Relaxed structures from a DFT study of these cases:
- atomic C on the Ru/Si-terminated CsCl-type RuSi(110) surface; 1.4 C atoms/nm²
- subsurface interstitial C under the Ru/Si-terminated CsCl-type RuSi(110) surface; 1.4 C atoms/nm²
- inward diffusion of C at the Ru/Si-terminated CsCl-type RuSi(110) surface; 1.4 C atoms/nm²
- outward diffusion of C at the Ru/Si-terminated CsCl-type RuSi(110) surface; 1.4 C atoms/nm²
- the transition state for diffusion of C into the Ru/Si-terminated CsCl-type RuSi(110) surface; 1.4 C atoms/nm²

They can include metastable forms, forms that only their symmetry keeps from distorting, and reference structures, such as a clean host or a free molecule. Many lattices were held, and may come from another functional. Learned potentials proposed many of the starting structures, and made any amorphous part.

A slab (1 C, 36 Ru and 36 Si atoms), relaxed in rev-vdW-DF2 with the first 24 atoms held:
73
Lattice="8.7915 0 0 -2.9305 8.2887 0 0 0 23.9" pbc="T T F"
Ru 4.396 0 5.5
Si 1.954 0.691 5.5
Ru -0.488 1.381 5.5
Si 5.861 2.072 5.5
Ru 3.419 2.763 5.5
Si 0.977 3.454 5.5
Ru -1.465 4.144 5.5
Si 4.884 4.835 5.5
Ru 2.442 5.526 5.5
Si 0 6.216 5.5
Ru -2.442 6.907 5.5
Si 3.907 7.598 5.5
Si 0 0 7.572
Ru 6.349 0.691 7.572
Si 3.907 1.381 7.572
Ru 1.465 2.072 7.572
Si -0.977 2.763 7.572
Ru 5.373 3.454 7.572
Si 2.93 4.144 7.572
Ru 0.488 4.835 7.572
Si -1.954 5.526 7.572
Ru 4.396 6.216 7.572
Si 1.954 6.907 7.572
Ru -0.489 7.598 7.572
Ru 4.397 0.001 9.635
Si 1.949 0.691 9.645
Ru -0.488 1.382 9.627
Si 5.866 2.072 9.645
Ru 3.417 2.762 9.635
Si 0.976 3.451 9.645
Ru -1.46 4.145 9.628
Si 4.887 4.836 9.643
Ru 2.442 5.526 9.633
Si -0.002 6.215 9.643
Ru 6.345 6.907 9.628
Si 3.909 7.6 9.645
Ru 6.366 0.697 11.703
Si 3.908 1.381 11.718
Ru 1.449 2.066 11.703
Si -0.977 2.768 11.734
Ru 5.388 3.46 11.692
Si 2.928 4.144 11.721
Ru 0.487 4.832 11.702
Si -1.953 5.526 11.722
Ru 4.398 6.22 11.702
Si 1.957 6.907 11.721
Ru -0.502 7.593 11.692
Si 5.862 8.284 11.734
Ru -0.488 1.381 13.746
Ru 3.431 2.768 13.699
Ru -1.46 4.147 13.746
Ru 2.444 5.525 13.73
Ru 6.345 6.904 13.745
Ru 1.456 8.282 13.7
Si 1.974 0.67 13.828
Si 5.842 2.093 13.827
Si 0.98 3.478 13.84
Si 4.882 4.834 13.819
Si 0.004 6.218 13.819
Si 3.906 7.574 13.84
Ru 6.253 0.67 15.736
Ru 1.564 2.093 15.737
Ru 5.36 3.468 15.763
Ru 0.499 4.862 15.774
Ru 4.387 6.19 15.774
Ru -0.474 7.584 15.763
Si 3.909 1.381 15.932
C -0.487 1.382 15.951
Si 2.904 4.14 15.956
Si -1.953 5.526 15.977
Si 1.981 6.913 15.957
Si -1.088 3.089 16.109
Si 5.974 7.963 16.109

A slab (1 C, 36 Ru and 36 Si atoms), relaxed in rev-vdW-DF2 with the first 24 atoms held:
73
Lattice="8.7915 0 0 -2.9305 8.2887 0 0 0 23.9" pbc="T T F"
Ru 4.396 0 5.5
Si 1.954 0.691 5.5
Ru -0.488 1.381 5.5
Si 5.861 2.072 5.5
Ru 3.419 2.763 5.5
Si 0.977 3.454 5.5
Ru -1.465 4.144 5.5
Si 4.884 4.835 5.5
Ru 2.442 5.526 5.5
Si 0 6.216 5.5
Ru -2.442 6.907 5.5
Si 3.907 7.598 5.5
Si 0 0 7.572
Ru 6.349 0.691 7.572
Si 3.907 1.381 7.572
Ru 1.465 2.072 7.572
Si -0.977 2.763 7.572
Ru 5.373 3.454 7.572
Si 2.93 4.144 7.572
Ru 0.488 4.835 7.572
Si -1.954 5.526 7.572
Ru 4.396 6.216 7.572
Si 1.954 6.907 7.572
Ru -0.489 7.598 7.572
Ru 4.395 0 9.635
Si 1.954 0.691 9.644
Ru -0.488 1.381 9.633
Si 5.861 2.074 9.644
Ru 3.42 2.763 9.629
Si 0.981 3.454 9.641
Ru 7.324 4.142 9.627
Si 4.882 4.832 9.644
Ru 2.447 5.529 9.634
Si 0.001 6.219 9.64
Ru 6.346 6.906 9.63
Si 3.904 7.599 9.646
Ru 6.351 0.698 11.709
Si 3.908 1.383 11.714
Ru 1.473 2.072 11.693
Si 7.811 2.764 11.727
Ru 5.368 3.452 11.698
Si 2.934 4.13 11.749
Ru 0.488 4.838 11.683
Si -1.952 5.521 11.722
Ru 4.403 6.219 11.708
Si 1.945 6.921 11.748
Ru -0.498 7.598 11.696
Si -2.927 8.288 11.717
Ru -0.459 1.385 13.738
Ru 3.417 2.781 13.743
Ru 7.328 4.133 13.717
Ru 2.428 5.522 13.733
Ru 1.45 8.268 13.734
Si 1.976 0.705 13.82
Si 0.975 3.488 13.809
Si 4.881 4.851 13.823
Si 0.004 6.192 13.812
Ru -2.429 6.907 13.754
Si 3.895 7.585 13.816
Si 5.833 2.071 13.857
Ru 6.399 0.709 15.771
Ru 1.447 2.019 15.822
Ru 5.454 3.514 15.792
Ru 0.477 4.85 15.761
Ru 4.336 6.197 15.762
Ru -0.561 7.634 15.833
Si -0.94 2.763 15.883
Si 2.959 4.07 15.899
Si 1.93 6.994 15.898
Si 5.781 8.22 15.881
Si 6.81 5.589 16.01
C 2.766 0.988 16.818
Si 4.502 1.614 16.787

A slab (1 C, 36 Ru and 36 Si atoms), relaxed in rev-vdW-DF2 with the first 24 atoms held:
73
Lattice="8.7915 0 0 -2.9305 8.2887 0 0 0 23.9" pbc="T T F"
Ru 4.396 0 5.5
Si 1.954 0.691 5.5
Ru -0.488 1.381 5.5
Si 5.861 2.072 5.5
Ru 3.419 2.763 5.5
Si 0.977 3.454 5.5
Ru -1.465 4.144 5.5
Si 4.884 4.835 5.5
Ru 2.442 5.526 5.5
Si 0 6.216 5.5
Ru -2.442 6.907 5.5
Si 3.907 7.598 5.5
Si 0 0 7.572
Ru 6.349 0.691 7.572
Si 3.907 1.381 7.572
Ru 1.465 2.072 7.572
Si -0.977 2.763 7.572
Ru 5.373 3.454 7.572
Si 2.93 4.144 7.572
Ru 0.488 4.835 7.572
Si -1.954 5.526 7.572
Ru 4.396 6.216 7.572
Si 1.954 6.907 7.572
Ru -0.489 7.598 7.572
Si 1.99 0.702 9.61
Ru 8.292 1.383 9.64
Si 5.856 2.08 9.646
Ru 3.409 2.762 9.644
Si 0.976 3.462 9.647
Ru 7.325 4.142 9.644
Si 4.887 4.827 9.645
Ru 2.446 5.528 9.648
Si 0.009 6.211 9.646
Ru 6.341 6.9 9.64
Si 3.909 7.597 9.615
Ru 1.469 8.287 9.652
Si 0.19 0.069 11.531
Ru 6.301 0.709 11.701
Ru 1.455 2.078 11.72
Si -0.984 2.786 11.741
Ru 5.357 3.447 11.709
Ru 0.482 4.83 11.717
Si -1.939 5.501 11.743
Ru 4.375 6.17 11.699
Ru -0.495 7.588 11.719
Si 3.897 1.382 11.757
Si 2.932 4.148 11.757
Si 1.934 6.885 11.772
C 4.825 7.921 12.824
Ru 8.273 1.423 13.811
Ru 3.39 2.749 13.76
Ru 7.296 4.132 13.765
Ru 2.41 5.486 13.766
Ru 6.356 6.855 13.811
Ru 1.413 8.279 13.76
Si 1.936 0.694 13.883
Si 5.806 2.064 13.911
Si 0.946 3.445 13.882
Si 4.84 4.805 13.917
Si -0.012 6.195 13.89
Si 3.638 7.497 14.151
Ru 1.42 2.044 15.811
Ru 5.349 3.439 15.831
Ru 0.461 4.823 15.823
Ru -0.545 7.589 15.815
Ru 6.283 0.699 15.886
Ru 4.35 6.169 15.895
Si 3.854 1.387 16.041
Si 7.789 2.745 16.015
Si 2.892 4.087 16.035
Si 6.805 5.518 16.003
Si 5.801 8.267 16.084
Si 1.869 6.904 16.153

A slab (1 C, 36 Ru and 36 Si atoms), relaxed in rev-vdW-DF2 with the first 24 atoms held:
73
Lattice="8.7915 0 0 -2.9305 8.2887 0 0 0 23.9" pbc="T T F"
Ru 4.396 0 5.5
Si 1.954 0.691 5.5
Ru -0.488 1.381 5.5
Si 5.861 2.072 5.5
Ru 3.419 2.763 5.5
Si 0.977 3.454 5.5
Ru -1.465 4.144 5.5
Si 4.884 4.835 5.5
Ru 2.442 5.526 5.5
Si 0 6.216 5.5
Ru -2.442 6.907 5.5
Si 3.907 7.598 5.5
Si 0 0 7.572
Ru 6.349 0.691 7.572
Si 3.907 1.381 7.572
Ru 1.465 2.072 7.572
Si -0.977 2.763 7.572
Ru 5.373 3.454 7.572
Si 2.93 4.144 7.572
Ru 0.488 4.835 7.572
Si -1.954 5.526 7.572
Ru 4.396 6.216 7.572
Si 1.954 6.907 7.572
Ru -0.489 7.598 7.572
Ru 4.396 0 9.594
Si 1.928 0.711 9.636
Ru 8.296 1.379 9.65
Si 5.863 2.1 9.634
Ru 3.418 2.767 9.635
Si 0.962 3.448 9.642
Ru -1.465 4.144 9.644
Si 4.899 4.841 9.642
Ru 2.443 5.522 9.634
Si -0.002 6.188 9.634
Si 3.932 7.577 9.636
Ru -2.435 6.91 9.65
C 4.396 -0.001 11.749
Ru 6.395 0.703 11.715
Ru 1.446 2.078 11.715
Ru 5.385 3.467 11.715
Ru 0.476 4.821 11.715
Ru 4.415 6.21 11.715
Ru -0.534 7.585 11.715
Si 0 0 11.752
Si 3.793 1.703 11.755
Si 7.785 2.758 11.756
Si 2.931 4.144 11.767
Si -1.924 5.53 11.756
Si 2.069 6.584 11.755
Ru 8.297 1.38 13.747
Ru -2.437 6.907 13.747
Ru 4.396 -0.001 13.843
Ru 3.416 2.778 13.793
Ru -1.465 4.144 13.757
Ru 2.445 5.508 13.792
Si 1.927 0.712 13.902
Si 5.863 2.101 13.907
Si 0.959 3.445 13.905
Si 4.901 4.842 13.905
Si -0.001 6.187 13.907
Si 3.934 7.575 13.902
Ru 6.363 0.691 15.806
Ru 1.464 2.079 15.825
Ru 5.373 3.463 15.829
Ru 0.488 4.824 15.828
Ru 4.396 6.208 15.825
Ru -0.502 7.595 15.806
Si 3.908 1.39 16.011
Si 7.812 2.756 16.036
Si -1.951 5.531 16.037
Si 1.952 6.897 16.011
Si -2.931 8.287 16.035
Si 2.93 4.143 16.129

A slab (1 C, 36 Ru and 36 Si atoms), relaxed in rev-vdW-DF2 with the first 24 atoms held:
73
Lattice="8.7915 0 0 -2.9305 8.2887 0 0 0 23.9" pbc="T T F"
Ru 4.396 0 5.5
Si 1.954 0.691 5.5
Ru -0.488 1.381 5.5
Si 5.861 2.072 5.5
Ru 3.419 2.763 5.5
Si 0.977 3.454 5.5
Ru -1.465 4.144 5.5
Si 4.884 4.835 5.5
Ru 2.442 5.526 5.5
Si 0 6.216 5.5
Ru -2.442 6.907 5.5
Si 3.907 7.598 5.5
Si 0 0 7.572
Ru 6.349 0.691 7.572
Si 3.907 1.381 7.572
Ru 1.465 2.072 7.572
Si -0.977 2.763 7.572
Ru 5.373 3.454 7.572
Si 2.93 4.144 7.572
Ru 0.488 4.835 7.572
Si -1.954 5.526 7.572
Ru 4.396 6.216 7.572
Si 1.954 6.907 7.572
Ru -0.489 7.598 7.572
Ru 4.392 0 9.643
Si 1.95 0.699 9.631
Ru 8.301 1.379 9.636
Si 5.862 2.071 9.647
Ru 3.422 2.763 9.636
Si 0.98 3.444 9.63
Ru -1.458 4.146 9.635
Si 4.88 4.837 9.643
Ru 2.436 5.524 9.641
Si -0.001 6.216 9.641
Ru -2.439 6.91 9.638
Si 3.907 7.598 9.649
Si 8.781 0.008 11.734
Ru 6.351 0.694 11.707
Si 3.904 1.383 11.728
Ru 1.468 2.073 11.702
Si 7.817 2.753 11.731
Ru 5.379 3.455 11.702
Si 2.932 4.141 11.729
Ru 0.494 4.832 11.711
Si 6.8 5.512 11.701
Ru 4.394 6.221 11.704
Si 1.954 6.908 11.71
Ru -0.486 7.599 11.712
Ru 4.433 0.059 13.749
Ru 3.431 2.768 13.739
Ru 2.513 5.504 13.748
Si -0.213 6.138 13.656
Si 1.946 0.712 13.843
Ru -0.481 1.384 13.754
Si 0.982 3.432 13.843
Ru 7.322 4.129 13.751
Ru 6.337 6.909 13.753
Si 5.87 2.065 13.863
Si 4.896 4.837 13.867
Si 3.928 7.623 13.9
C 1.085 6.595 14.856
Ru 6.394 0.719 15.827
Ru 1.513 2.09 15.799
Ru 5.385 3.45 15.796
Ru 0.524 4.778 15.822
Ru 4.43 6.234 15.825
Ru -0.494 7.656 15.822
Si 0.027 0.018 15.989
Si 3.941 1.406 16.013
Si -0.956 2.776 16.041
Si 2.983 4.14 16
Si -1.947 5.519 15.957
Si 2.094 6.984 16.396

A slab (1 C, 36 Ru and 36 Si atoms), relaxed in rev-vdW-DF2 with the first 24 atoms held:
73
Lattice="8.7915 0 0 -2.9305 8.2887 0 0 0 23.9" pbc="T T F"
Ru 4.396 0 5.5
Si 1.954 0.691 5.5
Ru -0.488 1.381 5.5
Si 5.861 2.072 5.5
Ru 3.419 2.763 5.5
Si 0.977 3.454 5.5
Ru -1.465 4.144 5.5
Si 4.884 4.835 5.5
Ru 2.442 5.526 5.5
Si 0 6.216 5.5
Ru -2.442 6.907 5.5
Si 3.907 7.598 5.5
Si 0 0 7.572
Ru 6.349 0.691 7.572
Si 3.907 1.381 7.572
Ru 1.465 2.072 7.572
Si -0.977 2.763 7.572
Ru 5.373 3.454 7.572
Si 2.93 4.144 7.572
Ru 0.488 4.835 7.572
Si -1.954 5.526 7.572
Ru 4.396 6.216 7.572
Si 1.954 6.907 7.572
Ru -0.489 7.598 7.572
Ru 4.397 -0.001 9.634
Si 1.953 0.689 9.644
Ru -0.487 1.38 9.635
Si 5.865 2.07 9.646
Ru 3.422 2.762 9.63
Si 0.977 3.45 9.639
Ru 7.322 4.139 9.633
Si 4.886 4.837 9.643
Ru 2.444 5.527 9.627
Si -0.004 6.216 9.64
Ru 6.348 6.905 9.629
Si 3.908 7.595 9.643
Ru 6.348 0.683 11.709
Si 3.904 1.381 11.717
Ru 1.475 2.072 11.697
Si -0.968 2.75 11.747
Ru 5.366 3.45 11.709
Si 2.93 4.148 11.722
Ru 0.489 4.832 11.683
Si -1.957 5.539 11.749
Ru 4.401 6.218 11.699
Si 1.958 6.906 11.727
Ru -0.497 7.598 11.692
Si 5.861 8.286 11.714
Ru -0.472 1.402 13.734
Ru -1.45 4.149 13.732
Ru 2.441 5.538 13.718
Ru 6.354 6.889 13.744
Ru 1.436 8.284 13.737
Si 1.932 0.675 13.821
Si 5.873 2.084 13.814
Ru 3.404 2.763 13.754
Si 0.974 3.478 13.811
Si 4.889 4.819 13.822
Si 0.004 6.182 13.808
Si 3.937 7.599 13.858
Ru 6.301 0.672 15.772
Ru 1.536 2.034 15.834
Ru 5.431 3.471 15.76
Ru 0.501 4.817 15.761
Ru 4.317 6.155 15.792
Ru -0.469 7.651 15.824
Si 3.988 1.447 15.882
Si 7.839 2.672 15.899
Si 6.808 5.601 15.9
Si 1.918 6.904 15.885
Si 2.959 4.079 16.004
C 1.146 0.392 16.825
Si 5.271 8.057 16.781

A slab (1 C, 36 Ru and 36 Si atoms), relaxed in rev-vdW-DF2 with the first 24 atoms held:
73
Lattice="8.7915 0 0 -2.9305 8.2887 0 0 0 23.9" pbc="T T F"
Ru 4.396 0 5.5
Si 1.954 0.691 5.5
Ru -0.488 1.381 5.5
Si 5.861 2.072 5.5
Ru 3.419 2.763 5.5
Si 0.977 3.454 5.5
Ru -1.465 4.144 5.5
Si 4.884 4.835 5.5
Ru 2.442 5.526 5.5
Si 0 6.216 5.5
Ru -2.442 6.907 5.5
Si 3.907 7.598 5.5
Si 0 0 7.572
Ru 6.349 0.691 7.572
Si 3.907 1.381 7.572
Ru 1.465 2.072 7.572
Si -0.977 2.763 7.572
Ru 5.373 3.454 7.572
Si 2.93 4.144 7.572
Ru 0.488 4.835 7.572
Si -1.954 5.526 7.572
Ru 4.396 6.216 7.572
Si 1.954 6.907 7.572
Ru -0.489 7.598 7.572
Si 1.957 0.683 9.645
Ru -0.484 1.384 9.648
Si 5.87 2.067 9.646
Ru 3.411 2.756 9.64
Si 0.979 3.452 9.615
Si 4.921 4.846 9.61
Ru 2.431 5.528 9.641
Si -0.005 6.224 9.646
Ru 6.34 6.907 9.644
Si 3.907 7.607 9.647
Ru 1.463 8.287 9.644
Ru -1.461 4.143 9.652
Si 3.12 4.213 11.532
Ru 6.342 0.686 11.716
Si 3.923 1.356 11.743
Ru 1.444 2.026 11.699
Ru 5.367 3.444 11.72
Ru 0.441 4.854 11.702
Ru 4.386 6.222 11.72
Si 1.947 6.93 11.742
Ru -0.504 7.591 11.709
Si 0.002 0.004 11.757
Si 7.796 2.74 11.772
Si 6.828 5.527 11.758
C 1.895 3.776 12.827
Ru 8.271 1.34 13.764
Ru 3.427 2.71 13.811
Ru 7.276 4.136 13.761
Ru 2.416 5.566 13.813
Ru 6.321 6.894 13.761
Ru 1.435 8.276 13.764
Si 1.91 0.661 13.919
Si 5.85 2.052 13.891
Si 4.867 4.84 13.884
Si -0.054 6.21 13.912
Si 3.876 7.589 13.883
Si 0.707 3.352 14.152
Ru 6.321 0.681 15.823
Ru 5.317 3.446 15.815
Ru 4.353 6.191 15.814
Ru -0.511 7.584 15.832
Ru 1.42 2.026 15.896
Ru 0.424 4.843 15.887
Si 3.874 1.376 16.006
Si 6.786 5.53 16.039
Si 1.929 6.893 16.015
Si 5.823 8.234 16.036
Si 2.872 4.121 16.085
Si 7.73 2.764 16.16

A slab (1 C, 36 Ru and 36 Si atoms), relaxed in rev-vdW-DF2 with the first 24 atoms held:
73
Lattice="8.7915 0 0 -2.9305 8.2887 0 0 0 23.9" pbc="T T F"
Ru 4.396 0 5.5
Si 1.954 0.691 5.5
Ru -0.488 1.381 5.5
Si 5.861 2.072 5.5
Ru 3.419 2.763 5.5
Si 0.977 3.454 5.5
Ru -1.465 4.144 5.5
Si 4.884 4.835 5.5
Ru 2.442 5.526 5.5
Si 0 6.216 5.5
Ru -2.442 6.907 5.5
Si 3.907 7.598 5.5
Si 0 0 7.572
Ru 6.349 0.691 7.572
Si 3.907 1.381 7.572
Ru 1.465 2.072 7.572
Si -0.977 2.763 7.572
Ru 5.373 3.454 7.572
Si 2.93 4.144 7.572
Ru 0.488 4.835 7.572
Si -1.954 5.526 7.572
Ru 4.396 6.216 7.572
Si 1.954 6.907 7.572
Ru -0.489 7.598 7.572
Ru 4.395 0 9.639
Si 1.955 0.689 9.638
Ru -0.487 1.381 9.64
Si 5.861 2.072 9.643
Ru 3.418 2.762 9.639
Si 0.977 3.455 9.638
Ru -1.464 4.144 9.639
Si 4.883 4.832 9.641
Ru 2.44 5.523 9.642
Si 0 6.216 9.615
Ru -2.44 6.909 9.644
Si 3.909 7.601 9.641
Ru 1.467 2.072 11.646
Ru 6.351 0.688 11.705
Si 3.93 1.362 11.725
Si 7.792 2.782 11.725
Ru 5.371 3.454 11.703
Si 2.929 4.17 11.726
Ru 0.482 4.839 11.706
Si 6.829 5.521 11.729
Ru 4.395 6.215 11.708
Si 1.962 6.911 11.728
Ru -0.482 7.592 11.706
Si 5.862 8.263 11.725
Ru 8.259 1.368 13.737
Ru 3.468 2.777 13.739
C 1.469 2.073 13.816
Ru 7.299 4.15 13.761
Ru 2.45 5.548 13.752
Ru 6.339 6.882 13.751
Ru 1.492 8.28 13.762
Si 2.069 0.363 13.87
Si 5.862 2.073 13.856
Si 0.857 3.779 13.873
Si 4.848 4.833 13.864
Si 0 6.217 13.893
Si 3.943 7.603 13.861
Ru 6.376 0.704 15.785
Ru 5.349 3.446 15.787
Ru 4.392 6.221 15.792
Ru 1.472 2.076 15.853
Ru 0.481 4.86 15.861
Ru -0.486 7.577 15.86
Si 3.925 1.338 16.026
Si -0.99 2.807 16.029
Si 2.916 4.175 16.026
Si 6.808 5.504 16.038
Si 1.978 6.94 16.043
Si -2.917 8.266 16.035
